Relaxed structures from a DFT study of H at the coincidence interface of Ru(0001) with β-Si3N4(0001)

They can include metastable forms and reference structures, such as a clean host or a free molecule. Learned potentials proposed many of the starting structures, and made any amorphous part.

A slab (HN96Ru150Si72), relaxed in r2SCAN with the first 67 atoms held:
319
Lattice="13.5215 0 0 -6.7608 11.71 0 0 0 35.77" pbc="T T F"
N 11.282 1.07 15.294
N 2.063 1.39 15.295
N 6.953 1.432 15.294
N 4.525 4.998 15.295
N 0.169 5.326 15.295
N 8.827 5.316 15.28
N -2.257 8.893 15.28
N 2.044 9.211 15.294
N 6.948 9.215 15.28
Si 5.221 1.648 15.429
Si -1.186 2.462 15.429
Si 9.543 3.704 15.356
Si -1.563 5.524 15.421
Si 5.563 6.399 15.421
Si 2.723 7.604 15.429
Si 5.194 9.401 15.356
Si -1.219 10.318 15.356
Si -4.003 11.5 15.421
N 4.496 0.027 15.486
N -2.228 3.9 15.486
N 4.488 7.787 15.486
N 9.013 0.001 16.692
Si 10.805 0.17 16.692
Si 7.971 1.469 16.692
N 8.974 2.833 16.679
N 2.252 3.904 16.69
Si 8.375 6.158 16.708
N -4.508 7.808 16.66
Si -2.761 8.08 16.708
Si 7.904 9.185 16.708
Si 1.502 10.075 16.692
N -0.181 10.261 16.679
N 4.724 10.329 16.679
Si 1.597 2.174 16.758
N -0.166 2.264 16.848
N 4.882 2.631 16.848
Si 4.079 4.202 16.758
Si 1.082 5.337 16.758
N 2.041 6.818 16.848
N -2.109 6.414 16.856
N 6.606 6.427 16.856
N -4.501 10.583 16.856
Ru -3.128 5.488 18.645
Ru 6.313 7.772 18.645
Ru -3.189 10.163 18.645
Ru 2.24 0.791 18.666
Ru -0.457 0.888 18.69
Ru 6.22 3.066 18.69
Ru 9.002 3.11 18.708
Ru 4.955 5.45 18.666
Ru 7.588 5.405 18.734
Ru -0.438 5.472 18.666
Ru -1.716 7.775 18.734
Ru 0.995 7.76 18.69
Ru -0.434 10.147 18.708
Ru -5.877 10.243 18.734
Ru 4.95 10.166 18.708
Ru 4.944 0.763 18.763
Ru 3.578 3.05 18.85
Ru -1.814 3.144 18.763
Ru 0.849 3.183 18.85
Ru 2.329 5.48 18.85
Ru -4.508 7.808 18.815
Ru 3.627 7.806 18.763
Ru 7.614 0.785 18.866
Ru 10.392 0.82 18.866
Ru 2.272 10.108 18.866
N 4.504 0.002 6.499
N -2.253 3.906 6.499
N 4.506 7.806 6.499
N 11.256 1.063 6.699
N 2.05 1.436 6.705
N 6.972 1.412 6.699
N 4.492 4.963 6.705
N 0.216 5.314 6.705
N 8.81 5.338 6.693
N -2.268 8.867 6.693
N 2.051 9.238 6.699
N 6.976 9.219 6.693
Si 2.809 0.046 6.944
Si 5.39 1.449 6.945
Si 12.079 2.415 6.944
Si 9.57 3.948 6.933
Si -1.367 5.352 6.944
Si 5.316 6.315 6.944
Si 2.81 7.849 6.945
Si 5.393 9.256 6.933
Si -1.444 10.219 6.933
Si 10.763 0.187 8.048
Si 7.978 1.423 8.048
Si 8.298 6.202 8.044
Si -2.76 7.992 8.045
Si 7.98 9.23 8.045
Si 1.539 10.103 8.048
N 9.013 0.001 8.076
Si 1.538 2.298 8.057
N 9.059 2.851 8.139
N 2.252 3.905 8.086
Si 4.001 4.089 8.057
Si 1.219 5.326 8.057
N -4.508 7.808 8.07
N 4.697 10.246 8.139
N -0.238 10.326 8.139
N 4.696 2.439 8.154
N -0.238 2.521 8.154
N -2.063 6.343 8.15
N 6.522 6.423 8.15
N 2.3 6.753 8.154
N -4.462 10.658 8.15
N 4.505 0.001 9.552
N 11.294 1.003 9.568
N 1.978 1.429 9.575
N 7.005 1.475 9.568
Si 5.248 1.623 9.622
Si -1.221 2.451 9.622
Si 9.491 3.737 9.605
N -2.255 3.905 9.552
N 4.534 4.905 9.575
N 8.739 5.332 9.562
N 0.245 5.38 9.575
Si -1.512 5.526 9.62
Si 5.539 6.354 9.62
Si 2.731 7.639 9.622
N 4.507 7.807 9.552
N -2.228 8.808 9.562
N 1.98 9.235 9.568
N 7.007 9.283 9.562
Si 5.249 9.43 9.605
Si -1.221 10.257 9.605
Si -4.03 11.544 9.62
N 9.013 0.001 11.018
Si 10.769 0.186 11.004
Si 7.976 1.429 11.004
Si 1.534 2.293 11.013
N -0.229 2.47 11.049
N 4.736 2.473 11.049
N 9.012 2.868 11.026
N 2.252 3.905 11.024
Si 4.007 4.088 11.013
Si 1.216 5.333 11.013
Si 8.294 6.198 10.998
N -2.024 6.376 11.046
N 6.531 6.372 11.046
N 2.251 6.771 11.049
N -4.508 7.808 11.004
Si -2.754 7.99 10.998
Si 7.979 9.236 10.998
Si 1.534 10.099 11.004
N -0.229 10.276 11.026
N 4.736 10.279 11.026
N -4.511 10.676 11.046
N 11.289 1.031 12.449
N 6.984 1.457 12.449
N 8.771 5.327 12.44
N -2.239 8.838 12.44
N 2.007 9.225 12.449
N 6.986 9.258 12.44
N 4.503 0.003 12.496
N 2.009 1.422 12.458
Si 5.223 1.619 12.5
Si -1.212 2.475 12.5
Si 9.512 3.72 12.466
N -2.252 3.906 12.496
N 4.525 4.935 12.458
N 0.224 5.357 12.458
Si -1.535 5.52 12.496
Si 5.546 6.377 12.496
Si 2.747 7.62 12.5
N 4.506 7.804 12.496
Si 5.224 9.419 12.466
Si -1.218 10.284 12.466
Si -4.014 11.527 12.496
N 9.013 0.001 13.916
Si 10.776 0.182 13.882
Si 7.975 1.437 13.882
Si 1.538 2.287 13.895
N -0.219 2.464 13.943
N 4.735 2.485 13.943
N 9.019 2.868 13.893
N 2.252 3.905 13.923
Si 4.011 4.094 13.894
Si 1.209 5.333 13.895
Si 8.296 6.196 13.872
N -2.031 6.381 13.939
N 6.539 6.376 13.939
N 2.241 6.765 13.943
N -4.508 7.808 13.895
Si -2.753 7.993 13.872
Si 7.975 9.235 13.872
Si 1.528 10.094 13.882
N -0.233 10.283 13.893
N 4.732 10.273 13.893
N -4.511 10.667 13.939
Ru 0.914 1.539 20.807
Ru 3.59 1.502 20.829
Ru 6.285 1.566 20.814
Ru 11.734 1.576 20.816
Ru -0.495 3.943 20.829
Ru 4.968 3.926 20.808
Ru 7.649 3.888 20.795
Ru 10.339 3.92 20.769
Ru 0.873 6.242 20.806
Ru 9.008 6.204 20.79
Ru 3.661 6.261 20.828
Ru -3.119 8.603 20.79
Ru -0.435 8.584 20.795
Ru 2.259 8.563 20.817
Ru 4.985 8.601 20.77
Ru 7.627 8.61 20.79
Ru -1.807 10.896 20.767
Ru 6.304 10.945 20.794
Ru 8.99 1.581 20.888
Ru 2.252 3.902 20.854
Ru -1.828 6.236 20.871
Ru 6.312 6.271 20.871
Ru -4.49 10.913 20.871
Ru 0.894 10.898 20.888
Ru 3.634 10.937 20.889
Ru 2.248 0.775 22.945
Ru 0.883 3.119 22.948
Ru 3.617 3.112 22.948
Ru -0.457 5.473 22.944
Ru 2.256 5.484 22.947
Ru 4.963 5.467 22.944
Ru 7.666 5.464 22.941
Ru 10.347 5.462 22.948
Ru -1.804 7.813 22.941
Ru 6.313 7.826 22.948
Ru -3.144 10.14 22.947
Ru 7.656 10.149 22.941
Ru 4.962 0.765 22.964
Ru 7.645 0.778 22.958
Ru 10.369 0.797 22.958
Ru 13.065 0.785 22.954
Ru 6.306 3.119 22.952
Ru 9.012 3.146 22.954
Ru 11.701 3.129 22.963
Ru -4.509 7.809 22.964
Ru 0.906 7.81 22.952
Ru 3.616 7.82 22.964
Ru -0.472 10.139 22.955
Ru 2.265 10.142 22.957
Ru 4.976 10.141 22.955
Ru 0.903 1.564 25.11
Ru 3.601 1.562 25.108
Ru 6.306 1.565 25.113
Ru 9.011 1.562 25.112
Ru 11.721 1.562 25.114
Ru -0.451 3.905 25.108
Ru 2.252 3.903 25.086
Ru 4.953 3.905 25.11
Ru 7.658 3.907 25.108
Ru 10.361 3.908 25.112
Ru -1.808 6.245 25.114
Ru 0.899 6.241 25.11
Ru 3.605 6.242 25.109
Ru 6.31 6.247 25.114
Ru 9.01 6.244 25.111
Ru -3.155 8.586 25.11
Ru -0.454 8.584 25.108
Ru 2.25 8.582 25.113
Ru 4.961 8.589 25.114
Ru 7.661 8.59 25.11
Ru -4.508 10.926 25.116
Ru -1.807 10.923 25.113
Ru 0.901 10.927 25.114
Ru 3.604 10.93 25.114
Ru 6.312 10.929 25.11
Ru -0.45 0.781 27.246
Ru 2.252 0.781 27.238
Ru 4.956 0.779 27.248
Ru 7.66 0.78 27.24
Ru 10.365 0.78 27.24
Ru 0.9 3.123 27.241
Ru 3.602 3.121 27.24
Ru 6.306 3.122 27.246
Ru 9.01 3.121 27.238
Ru 11.716 3.122 27.249
Ru -0.453 5.463 27.238
Ru 2.252 5.462 27.24
Ru 4.956 5.464 27.238
Ru 7.659 5.463 27.237
Ru 10.364 5.464 27.239
Ru -1.804 7.805 27.237
Ru 0.899 7.803 27.247
Ru 3.605 7.805 27.249
Ru 6.308 7.806 27.24
Ru -3.158 10.147 27.24
Ru -0.451 10.145 27.238
Ru 2.252 10.147 27.241
Ru 4.956 10.149 27.238
Ru 7.661 10.148 27.238
Ru 9.012 7.805 27.257
Ru 0.897 1.565 29.289
Ru 3.606 1.56 29.288
Ru 6.308 1.563 29.288
Ru 9.012 1.558 29.288
Ru 11.719 1.56 29.288
Ru -0.454 3.899 29.288
Ru 2.253 3.902 29.28
Ru 4.953 3.897 29.287
Ru 7.664 3.904 29.284
Ru 10.36 3.905 29.284
Ru -1.792 6.237 29.292
Ru 0.905 6.244 29.288
Ru 3.602 6.246 29.288
Ru 6.294 6.237 29.291
Ru 9.012 6.218 29.317
Ru -3.136 8.599 29.317
Ru -0.457 8.586 29.285
Ru 2.249 8.584 29.287
Ru 4.962 8.587 29.286
Ru 7.639 8.598 29.316
Ru -4.51 10.947 29.292
Ru -1.806 10.92 29.284
Ru 0.901 10.928 29.286
Ru 3.602 10.929 29.287
Ru 6.309 10.921 29.284
H 9.012 7.802 30.346

A slab (HN96Ru150Si72), relaxed in r2SCAN with the first 67 atoms held:
319
Lattice="13.5215 0 0 -6.7608 11.71 0 0 0 35.77" pbc="T T F"
N 11.282 1.07 15.294
N 2.063 1.39 15.295
N 6.953 1.432 15.294
N 4.525 4.998 15.295
N 0.169 5.326 15.295
N 8.827 5.316 15.28
N -2.257 8.893 15.28
N 2.044 9.211 15.294
N 6.948 9.215 15.28
Si 5.221 1.648 15.429
Si -1.186 2.462 15.429
Si 9.543 3.704 15.356
Si -1.563 5.524 15.421
Si 5.563 6.399 15.421
Si 2.723 7.604 15.429
Si 5.194 9.401 15.356
Si -1.219 10.318 15.356
Si -4.003 11.5 15.421
N 4.496 0.027 15.486
N -2.228 3.9 15.486
N 4.488 7.787 15.486
N 9.013 0.001 16.692
Si 10.805 0.17 16.692
Si 7.971 1.469 16.692
N 8.974 2.833 16.679
N 2.252 3.904 16.69
Si 8.375 6.158 16.708
N -4.508 7.808 16.66
Si -2.761 8.08 16.708
Si 7.904 9.185 16.708
Si 1.502 10.075 16.692
N -0.181 10.261 16.679
N 4.724 10.329 16.679
Si 1.597 2.174 16.758
N -0.166 2.264 16.848
N 4.882 2.631 16.848
Si 4.079 4.202 16.758
Si 1.082 5.337 16.758
N 2.041 6.818 16.848
N -2.109 6.414 16.856
N 6.606 6.427 16.856
N -4.501 10.583 16.856
Ru -3.128 5.488 18.645
Ru 6.313 7.772 18.645
Ru -3.189 10.163 18.645
Ru 2.24 0.791 18.666
Ru -0.457 0.888 18.69
Ru 6.22 3.066 18.69
Ru 9.002 3.11 18.708
Ru 4.955 5.45 18.666
Ru 7.588 5.405 18.734
Ru -0.438 5.472 18.666
Ru -1.716 7.775 18.734
Ru 0.995 7.76 18.69
Ru -0.434 10.147 18.708
Ru -5.877 10.243 18.734
Ru 4.95 10.166 18.708
Ru 4.944 0.763 18.763
Ru 3.578 3.05 18.85
Ru -1.814 3.144 18.763
Ru 0.849 3.183 18.85
Ru 2.329 5.48 18.85
Ru -4.508 7.808 18.815
Ru 3.627 7.806 18.763
Ru 7.614 0.785 18.866
Ru 10.392 0.82 18.866
Ru 2.272 10.108 18.866
N 4.505 0.006 6.491
N -2.249 3.904 6.491
N 4.503 7.804 6.491
N 11.253 1.062 6.69
N 2.043 1.447 6.696
N 6.975 1.41 6.69
N 4.486 4.952 6.696
N 0.229 5.315 6.696
N 8.799 5.321 6.684
N -2.246 8.865 6.684
N 2.052 9.241 6.691
N 6.967 9.237 6.684
H -4.508 7.808 6.834
Si 2.815 0.069 6.943
Si 5.394 1.457 6.943
Si 12.084 2.408 6.943
Si 9.574 3.927 6.918
Si -1.35 5.335 6.942
Si 5.293 6.309 6.943
Si 2.802 7.849 6.943
Si 5.372 9.263 6.918
Si -1.427 10.234 6.919
N -4.508 7.808 7.867
Si 10.76 0.194 8.049
Si 7.974 1.417 8.049
Si 1.546 10.103 8.049
N 9.014 0.001 8.064
Si 1.537 2.303 8.06
N 4.697 2.441 8.148
N -0.237 2.52 8.148
N 9.056 2.85 8.132
N 2.253 3.905 8.078
Si 3.998 4.086 8.06
Si 1.223 5.325 8.06
Si 8.235 6.091 8.061
N -2.046 6.337 8.147
N 6.509 6.412 8.148
N 2.299 6.753 8.148
Si -2.632 7.992 8.061
Si 7.916 9.34 8.061
N 4.699 10.25 8.132
N -0.236 10.324 8.133
N -4.464 10.675 8.147
N 4.506 0.004 9.532
N -2.252 3.904 9.532
N 4.504 7.806 9.532
N 11.293 1.004 9.56
N 1.978 1.434 9.57
N 7.006 1.474 9.56
Si 5.252 1.63 9.625
Si -1.216 2.445 9.625
Si 9.502 3.72 9.607
N 4.53 4.902 9.57
N 8.735 5.328 9.556
N 0.25 5.378 9.57
Si -1.499 5.513 9.633
Si 5.522 6.349 9.633
Si 2.723 7.639 9.625
N -2.221 8.807 9.556
N 1.981 9.236 9.56
N 7.005 9.289 9.556
Si 5.229 9.428 9.607
Si -1.212 10.275 9.607
Si -4.025 11.561 9.633
N -4.508 7.808 10.91
N 9.013 0.001 10.998
Si 10.767 0.188 11.01
Si 7.974 1.426 11.01
Si 1.534 2.296 11.022
N -0.229 2.469 11.041
N 4.737 2.473 11.041
N 9.011 2.868 11.017
N 2.253 3.905 11.008
Si 4.005 4.086 11.022
Si 1.219 5.332 11.022
Si 8.284 6.197 11.006
N -2.023 6.372 11.036
N 6.528 6.374 11.037
N 2.25 6.771 11.041
Si -2.748 7.981 11.006
Si 7.983 9.245 11.006
Si 1.538 10.098 11.01
N -0.229 10.275 11.017
N 4.737 10.28 11.017
N -4.507 10.677 11.036
N 11.289 1.032 12.442
N 6.984 1.456 12.442
N 8.773 5.332 12.428
N -2.244 8.838 12.428
N 2.008 9.226 12.442
N 6.989 9.254 12.428
N 4.503 0.003 12.474
N 2.009 1.422 12.451
Si 5.224 1.62 12.505
Si -1.211 2.473 12.505
Si 9.514 3.72 12.47
N -2.251 3.907 12.474
N 4.525 4.935 12.451
N 0.224 5.357 12.451
Si -1.532 5.518 12.505
Si 5.542 6.375 12.505
Si 2.745 7.62 12.505
N 4.506 7.804 12.474
Si 5.223 9.418 12.47
Si -1.218 10.285 12.47
Si -4.013 11.53 12.505
N 9.013 0.001 13.894
Si 10.775 0.185 13.892
Si 7.973 1.435 13.893
Si 1.54 2.287 13.906
N -0.218 2.465 13.931
N 4.735 2.485 13.931
N 9.017 2.869 13.881
N 2.252 3.905 13.901
Si 4.01 4.096 13.906
Si 1.208 5.331 13.906
Si 8.297 6.194 13.883
N -2.032 6.382 13.927
N 6.54 6.376 13.927
N 2.241 6.764 13.931
N -4.508 7.808 13.857
Si -2.752 7.995 13.883
Si 7.973 9.235 13.883
Si 1.531 10.093 13.893
N -0.233 10.28 13.881
N 4.734 10.274 13.881
N -4.512 10.665 13.927
Ru 0.915 1.538 20.808
Ru 3.591 1.501 20.83
Ru 6.286 1.564 20.815
Ru 11.733 1.575 20.817
Ru -0.495 3.942 20.83
Ru 4.968 3.924 20.809
Ru 7.648 3.886 20.794
Ru 10.341 3.919 20.768
Ru 0.874 6.241 20.808
Ru 9.008 6.202 20.79
Ru 3.661 6.261 20.829
Ru -3.117 8.602 20.791
Ru -0.433 8.583 20.793
Ru 2.26 8.563 20.817
Ru 4.985 8.599 20.768
Ru 7.627 8.61 20.79
Ru -1.807 10.896 20.767
Ru 6.304 10.945 20.792
Ru 8.992 1.579 20.888
Ru 2.252 3.901 20.852
Ru -1.827 6.235 20.872
Ru 6.312 6.269 20.872
Ru -4.49 10.912 20.872
Ru 0.894 10.898 20.888
Ru 3.634 10.935 20.889
Ru 2.249 0.773 22.945
Ru 0.884 3.117 22.95
Ru 3.618 3.11 22.949
Ru -0.455 5.471 22.945
Ru 2.257 5.481 22.949
Ru 4.964 5.464 22.945
Ru 7.665 5.46 22.94
Ru 10.349 5.459 22.947
Ru -1.801 7.811 22.941
Ru 6.312 7.823 22.948
Ru -3.143 10.139 22.947
Ru 7.656 10.148 22.941
Ru 4.962 0.764 22.965
Ru 7.646 0.776 22.959
Ru 10.37 0.795 22.959
Ru 13.066 0.783 22.954
Ru 6.307 3.117 22.953
Ru 9.013 3.143 22.955
Ru 11.702 3.127 22.964
Ru 0.906 7.808 22.953
Ru 3.616 7.818 22.965
Ru 9.013 7.806 22.96
Ru -0.47 10.137 22.956
Ru 2.265 10.139 22.958
Ru 4.977 10.139 22.956
Ru 0.904 1.56 25.112
Ru 3.602 1.558 25.11
Ru 6.307 1.561 25.115
Ru 9.012 1.559 25.114
Ru 11.723 1.559 25.116
Ru -0.45 3.902 25.11
Ru 2.253 3.9 25.088
Ru 4.955 3.902 25.111
Ru 7.659 3.902 25.108
Ru 10.363 3.904 25.112
Ru -1.806 6.242 25.115
Ru 0.9 6.239 25.112
Ru 3.607 6.239 25.11
Ru 6.311 6.245 25.114
Ru 9.011 6.241 25.104
Ru -3.154 8.583 25.103
Ru -0.452 8.582 25.108
Ru 2.252 8.578 25.115
Ru 4.962 8.586 25.113
Ru 7.662 8.586 25.103
Ru -4.506 10.922 25.116
Ru -1.805 10.921 25.113
Ru 0.902 10.924 25.116
Ru 3.606 10.926 25.116
Ru 6.313 10.927 25.11
Ru -0.448 0.776 27.249
Ru 2.254 0.776 27.238
Ru 7.662 0.776 27.241
Ru 10.366 0.776 27.241
Ru 0.901 3.118 27.242
Ru 3.605 3.117 27.242
Ru 6.308 3.119 27.249
Ru 9.012 3.119 27.241
Ru -0.451 5.459 27.237
Ru 2.254 5.46 27.241
Ru 4.957 5.46 27.237
Ru 7.663 5.461 27.24
Ru 10.364 5.462 27.242
Ru -1.805 7.802 27.241
Ru 0.899 7.799 27.25
Ru 6.312 7.803 27.243
Ru -3.156 10.14 27.243
Ru -0.451 10.141 27.242
Ru 2.253 10.143 27.242
Ru 4.959 10.145 27.242
Ru 7.663 10.141 27.241
Ru 4.957 0.774 27.251
Ru 11.718 3.119 27.252
Ru 3.607 7.801 27.252
Ru 9.014 7.801 27.253
Ru 0.901 1.56 29.29
Ru 3.606 1.555 29.289
Ru 6.311 1.558 29.289
Ru 9.013 1.556 29.289
Ru 11.72 1.555 29.289
Ru -0.452 3.897 29.289
Ru 2.254 3.898 29.281
Ru 4.954 3.896 29.288
Ru 7.663 3.898 29.288
Ru 10.364 3.9 29.288
Ru -1.802 6.24 29.294
Ru 0.905 6.239 29.289
Ru 3.606 6.24 29.289
Ru 6.308 6.239 29.294
Ru 9.013 6.24 29.29
Ru -3.155 8.582 29.291
Ru -0.453 8.582 29.288
Ru 2.251 8.579 29.289
Ru 4.961 8.583 29.289
Ru 7.662 8.582 29.291
Ru -4.508 10.926 29.294
Ru -1.805 10.921 29.288
Ru 0.902 10.924 29.289
Ru 3.604 10.925 29.29
Ru 6.311 10.922 29.288
